Relaxed structures from a DFT study of interstitial B in SiC (P63mc); 4H polytype

They can include metastable forms, forms that only their symmetry keeps from distorting, and reference structures, such as a clean host or a free molecule. Many lattices were held, and may come from another functional. Learned potentials proposed many of the starting structures, and made any amorphous part.

A supercell with the defect (1 B, 80 C and 80 Si atoms, charge +2, net moment 1 μB), relaxed in HSE06:
161
Lattice="-6.1558 10.6622 0 7.6948 -2.6655 -10.0772 -12.3116 -5.3311 0" pbc="T T T"
Si -3.078 -5.331 -10.075
Si 0.002 -5.332 -10.072
Si -4.619 -2.667 -10.072
Si -1.536 -2.665 -10.069
Si 1.543 -2.668 -10.071
Si -6.157 0.001 -10.075
Si -3.078 0.001 -10.071
Si 0.003 0.002 -10.068
Si -4.618 2.669 -10.072
C -6.158 -5.328 -8.188
C -3.078 -5.327 -8.185
C -7.694 -2.666 -8.188
C -4.616 -2.664 -8.185
C -1.537 -2.661 -8.184
C 1.542 -2.665 -8.182
C 4.619 -2.665 -8.191
C -9.219 -0.007 -8.214
C -6.154 0 -8.185
C -3.077 0 -8.185
C 0.003 0.006 -8.181
C 3.08 0.003 -8.184
C -10.773 2.685 -8.214
C -7.699 2.665 -8.194
C -4.622 2.665 -8.182
C -1.543 2.665 -8.186
C 1.539 2.669 -8.192
C -6.16 5.33 -8.183
C -3.084 5.331 -8.188
C -0.017 5.324 -8.213
Si -4.619 -6.207 -7.577
Si -6.156 -3.553 -7.562
Si 0 -3.555 -7.558
Si -3.075 -3.548 -7.558
Si -7.687 -0.893 -7.577
Si -4.614 -0.889 -7.559
Si -1.537 -0.884 -7.556
Si 1.54 -0.888 -7.559
Si 4.618 -0.889 -7.567
Si -9.25 1.77 -7.628
Si -6.163 1.776 -7.565
Si -3.084 1.775 -7.56
Si -0.002 1.783 -7.565
Si 3.077 1.78 -7.567
Si -7.701 4.44 -7.565
Si -4.624 4.442 -7.56
Si -1.552 4.438 -7.578
Si 1.537 4.46 -7.628
Si -3.075 7.106 -7.566
Si 0.013 7.101 -7.628
B -10.775 0.889 -5.914
C -7.679 -6.234 -5.665
C -6.155 -3.552 -5.664
C -9.24 -3.531 -5.665
C -3.072 -3.545 -5.663
C -7.668 -0.905 -5.67
C -4.613 -0.89 -5.663
C -1.532 -0.877 -5.662
C 1.542 -0.887 -5.664
C -10.774 -0.761 -5.686
C -12.203 1.715 -5.687
C -9.347 1.714 -5.686
C -6.191 1.769 -5.663
C -3.095 1.772 -5.663
C 0.005 1.808 -5.665
C -7.721 4.42 -5.664
C -4.631 4.438 -5.663
C -1.575 4.425 -5.672
C -10.774 4.478 -5.67
C -6.152 7.101 -5.663
C -3.051 7.101 -5.665
Si -6.164 -5.311 -5.032
Si -10.773 -2.667 -5.019
Si -7.683 -2.679 -5.031
Si -4.612 -2.662 -5.036
Si -1.529 -2.656 -5.039
Si -6.133 -0.002 -5.031
Si -3.076 -0.002 -5.038
Si 0.008 0.008 -5.039
Si 3.075 -0.001 -5.039
Si -1.56 2.648 -5.034
Si -13.855 2.669 -5.02
Si -7.695 2.668 -5.017
Si -4.631 2.666 -5.036
Si -6.164 5.325 -5.039
Si -3.106 5.328 -5.034
Si -9.225 5.356 -5.033
Si -4.611 7.998 -5.04
Si -9.114 -0.068 -4.942
Si -10.773 2.807 -4.944
Si -0.126 5.261 -4.944
C -9.23 -5.328 -3.155
C -3.079 0 -3.152
C 0.002 0.006 -3.154
C -4.624 2.663 -3.15
C -6.162 5.327 -3.153
C -7.693 7.999 -3.152
C -4.613 7.995 -3.154
C -7.694 -2.665 -3.146
C -4.617 -2.666 -3.149
C -10.772 -2.648 -3.149
C -12.322 -0.005 -3.116
C -9.225 -0.004 -3.114
C -6.155 -0.001 -3.145
C -13.836 2.658 -3.149
C -10.773 2.676 -3.115
C -7.71 2.657 -3.145
C -1.544 2.665 -3.149
C -12.311 5.333 -3.146
C -9.235 5.333 -3.147
C -3.082 5.328 -3.149
Si -10.77 -4.444 -2.525
Si -7.693 -4.441 -2.514
Si -12.322 -1.794 -2.496
Si -9.225 -1.792 -2.493
Si -6.151 -1.778 -2.512
Si -3.078 -1.775 -2.524
Si -13.871 0.889 -2.496
Si -10.773 0.889 -2.501
Si -7.675 0.89 -2.491
Si -4.613 0.888 -2.516
Si -1.542 0.886 -2.523
Si -15.391 3.557 -2.526
Si -12.321 3.57 -2.493
Si -9.224 3.571 -2.493
Si -6.154 3.556 -2.518
Si -3.085 3.551 -2.516
Si -10.772 6.226 -2.513
Si -7.694 6.224 -2.522
Si -4.623 6.218 -2.524
Si -6.154 8.888 -2.528
C -10.768 -4.436 -0.633
C -12.312 -1.779 -0.614
C -9.232 -1.777 -0.612
C -6.157 -1.776 -0.619
C -13.852 0.889 -0.614
C -10.772 0.889 -0.62
C -7.691 0.891 -0.609
C -4.617 0.889 -0.621
C -1.541 0.891 -0.63
C -15.383 3.554 -0.633
C -12.312 3.556 -0.612
C -9.231 3.555 -0.612
C -6.157 3.552 -0.624
C -3.079 3.554 -0.623
C -13.849 6.221 -0.622
C -10.773 6.22 -0.62
C -7.696 6.217 -0.629
C -4.617 6.216 -0.631
C -9.237 8.887 -0.63
C -6.154 8.887 -0.631
Si -3.079 0 -0.012
Si 0 0.008 -0.029
Si -4.618 2.664 -0.001
Si -1.544 2.664 -0.002
Si -15.388 5.332 -0.013
Si -9.236 5.334 0
Si -6.158 5.33 -0.013
Si -3.082 5.328 -0.003
Si -10.775 7.997 -0.004
Si -7.702 7.994 -0.028
Si -4.612 7.993 -0.03
